Relaxed structures from a DFT study of these cases:
- the reaction CHO2* → H* + CO2 at a full inhibitor layer of HCOOH (bound by HCOOH → CHO2* + ½ H2; 7.4 per nm²) on bare W(110)
- the reaction CHO2* → CHO* + O* at a full inhibitor layer of HCOOH (bound by HCOOH → CHO2* + ½ H2; 7.4 per nm²) on bare W(110)

They can include metastable forms and reference structures, such as a clean host or a free molecule. Learned potentials proposed many of the starting structures, and made any amorphous part.

A slab (C11H11O22W84), relaxed in r2SCAN+rVV10 with the first 42 atoms held:
128
Lattice="12.9382 0 0 -5.9863 11.47 0 0 0 27.5" pbc="T T F"
W 3.862 0.273 6
W 11.586 0.819 6
W 6.373 1.365 6
W 1.159 1.912 6
W 8.883 2.458 6
W 3.669 3.004 6
W -1.545 3.55 6
W 6.179 4.096 6
W 0.965 4.643 6
W 8.69 5.189 6
W 3.476 5.735 6
W -1.738 6.281 6
W 5.986 6.827 6
W 0.772 7.374 6
W 8.497 7.92 6
W 3.283 8.466 6
W -1.931 9.012 6
W 5.793 9.558 6
W 0.579 10.104 6
W -4.635 10.651 6
W 3.09 11.197 6
W 0 0 8.235
W 7.724 0.546 8.235
W 2.51 1.092 8.235
W 10.235 1.639 8.235
W 5.021 2.185 8.235
W -0.193 2.731 8.235
W 7.531 3.277 8.235
W 2.317 3.823 8.235
W 10.042 4.37 8.235
W 4.828 4.916 8.235
W -0.386 5.462 8.235
W 7.338 6.008 8.235
W 2.124 6.554 8.235
W -3.09 7.101 8.235
W 4.635 7.647 8.235
W -0.579 8.193 8.235
W 7.145 8.739 8.235
W 1.931 9.285 8.235
W -3.283 9.832 8.235
W 4.441 10.378 8.235
W -0.772 10.924 8.235
W 3.862 0.266 10.46
W 11.59 0.823 10.464
W 6.361 1.357 10.466
W 1.16 1.908 10.467
W 8.885 2.457 10.459
W 3.661 3.003 10.462
W -1.542 3.548 10.466
W 6.181 4.096 10.468
W 0.961 4.646 10.465
W 8.696 5.189 10.46
W 3.474 5.734 10.46
W -1.74 6.286 10.465
W 5.995 6.826 10.457
W 0.77 7.373 10.466
W 8.495 7.929 10.466
W 3.292 8.463 10.461
W -1.926 9.019 10.464
W 5.788 9.564 10.463
W 0.58 10.098 10.47
W -4.631 10.653 10.469
W 3.082 11.197 10.461
W 5.029 2.166 12.647
W 12.915 0.042 12.672
W 7.739 0.518 12.654
W 2.484 1.092 12.687
W 10.203 1.678 12.67
W -0.236 2.741 12.68
W 7.518 3.289 12.658
W 2.357 3.814 12.669
W 9.998 4.379 12.671
W 4.845 4.91 12.654
W -0.346 5.46 12.675
W 7.321 6.023 12.66
W 2.158 6.515 12.668
W -3.069 7.095 12.666
W 4.636 7.672 12.667
W -0.561 8.162 12.688
W 7.146 8.724 12.666
W 1.94 9.289 12.67
W -3.288 9.85 12.683
W 4.442 10.364 12.667
W -0.797 10.929 12.755
O 7.98 0.577 14.72
O 9.961 1.607 14.746
O 5.242 2.253 14.729
O 7.286 3.149 14.739
O 2.426 3.6 14.748
O 9.935 4.612 14.748
O 5.066 5.036 14.737
O 7.108 5.941 14.74
O 2.404 6.583 14.741
O -3.124 6.843 14.742
O 4.388 7.617 14.744
O -0.309 8.246 14.746
O 7.375 8.784 14.747
O 1.711 9.2 14.728
O -3.514 9.673 14.749
O 4.682 10.455 14.741
O -0.679 10.925 14.708
O 6.691 11.437 14.75
O 2.483 1.368 14.753
O -0.27 2.988 14.753
O -0.312 5.222 14.751
C 8.963 1.086 15.317
C 2.481 2.486 15.335
C 6.278 2.655 15.319
C -0.293 4.106 15.334
C 6.078 5.516 15.321
C 9.844 5.728 15.328
C 3.391 7.106 15.323
C 0.689 8.755 15.324
C -4.526 9.2 15.329
C 5.684 10.945 15.326
C -1.123 11.223 15.913
H -2.206 11.389 15.947
H 8.949 1.073 16.411
H 2.528 2.487 16.428
H 6.303 2.563 16.409
H -0.295 4.107 16.429
H 6.056 5.563 16.415
H 9.793 5.729 16.421
H 3.382 7.118 16.418
H 0.674 8.811 16.414
H -4.503 9.154 16.422
H 5.68 10.945 16.421
O -0.406 11.285 16.888

A slab (C10H11O20W84), relaxed in r2SCAN+rVV10 with the first 42 atoms held:
125
Lattice="12.9382 0 0 -5.9863 11.47 0 0 0 27.5" pbc="T T F"
W 3.862 0.273 6
W 11.586 0.819 6
W 6.373 1.365 6
W 1.159 1.912 6
W 8.883 2.458 6
W 3.669 3.004 6
W -1.545 3.55 6
W 6.179 4.096 6
W 0.965 4.643 6
W 8.69 5.189 6
W 3.476 5.735 6
W -1.738 6.281 6
W 5.986 6.827 6
W 0.772 7.374 6
W 8.497 7.92 6
W 3.283 8.466 6
W -1.931 9.012 6
W 5.793 9.558 6
W 0.579 10.104 6
W -4.635 10.651 6
W 3.09 11.197 6
W 0 0 8.235
W 7.724 0.546 8.235
W 2.51 1.092 8.235
W 10.235 1.639 8.235
W 5.021 2.185 8.235
W -0.193 2.731 8.235
W 7.531 3.277 8.235
W 2.317 3.823 8.235
W 10.042 4.37 8.235
W 4.828 4.916 8.235
W -0.386 5.462 8.235
W 7.338 6.008 8.235
W 2.124 6.554 8.235
W -3.09 7.101 8.235
W 4.635 7.647 8.235
W -0.579 8.193 8.235
W 7.145 8.739 8.235
W 1.931 9.285 8.235
W -3.283 9.832 8.235
W 4.441 10.378 8.235
W -0.772 10.924 8.235
W 3.877 0.284 10.45
W -4.62 10.673 10.445
W 11.601 0.818 10.469
W 6.37 1.361 10.465
W 1.163 1.911 10.471
W 8.89 2.455 10.463
W 3.658 3.008 10.466
W -1.542 3.546 10.47
W 6.181 4.096 10.472
W 0.954 4.649 10.469
W 8.693 5.185 10.469
W 3.467 5.738 10.464
W -1.754 6.29 10.485
W 5.983 6.81 10.45
W 0.761 7.377 10.472
W 8.485 7.915 10.458
W 3.29 8.462 10.462
W -1.931 9.022 10.476
W 5.795 9.559 10.467
W 0.586 10.102 10.475
W 3.09 11.197 10.465
W 7.149 8.727 12.56
W -3.294 9.878 12.583
W 0.015 0 12.699
W 7.758 0.522 12.671
W 2.498 1.079 12.692
W 10.224 1.659 12.68
W 5.039 2.175 12.652
W -0.231 2.725 12.682
W 7.517 3.282 12.668
W 2.355 3.821 12.674
W 9.993 4.371 12.673
W 4.834 4.909 12.663
W -0.365 5.452 12.686
W 7.312 6.037 12.677
W 2.139 6.523 12.668
W -3.115 7.093 12.724
W 4.635 7.668 12.67
W -0.534 8.171 12.719
W 1.94 9.296 12.673
W 4.463 10.36 12.669
W -0.775 10.952 12.733
H -2.301 8.58 13.586
O 8 0.579 14.739
O 2.545 1.361 14.748
O 5.242 2.247 14.725
O 7.284 3.144 14.747
O 2.435 3.588 14.75
O 5.048 5.02 14.742
O 2.392 6.59 14.744
O 4.384 7.606 14.75
O 1.749 9.236 14.745
O -0.774 10.921 14.719
O 9.993 1.587 14.752
O -0.259 2.96 14.758
O 9.914 4.532 14.751
O -0.333 5.195 14.76
O 7.073 5.964 14.761
O -3.161 6.759 14.807
O -0.249 8.24 14.786
O 4.673 10.421 14.753
O 6.744 11.26 14.773
C 8.994 1.08 15.329
C 2.527 2.475 15.336
C 6.272 2.646 15.322
C -0.296 4.077 15.341
C 6.049 5.513 15.335
C 3.383 7.1 15.328
C 0.742 8.776 15.35
H -2.65 10.387 15.303
C 5.705 10.836 15.346
C 9.818 5.634 15.361
C -1.673 10.784 15.669
H 8.988 1.073 16.423
H 2.596 2.469 16.427
H 6.29 2.558 16.412
H -0.295 4.076 16.435
H 6.023 5.55 16.429
H 3.378 7.105 16.423
H 0.727 8.842 16.441
H 5.705 10.818 16.441
H 9.772 5.605 16.454
O -1.474 11.029 16.833
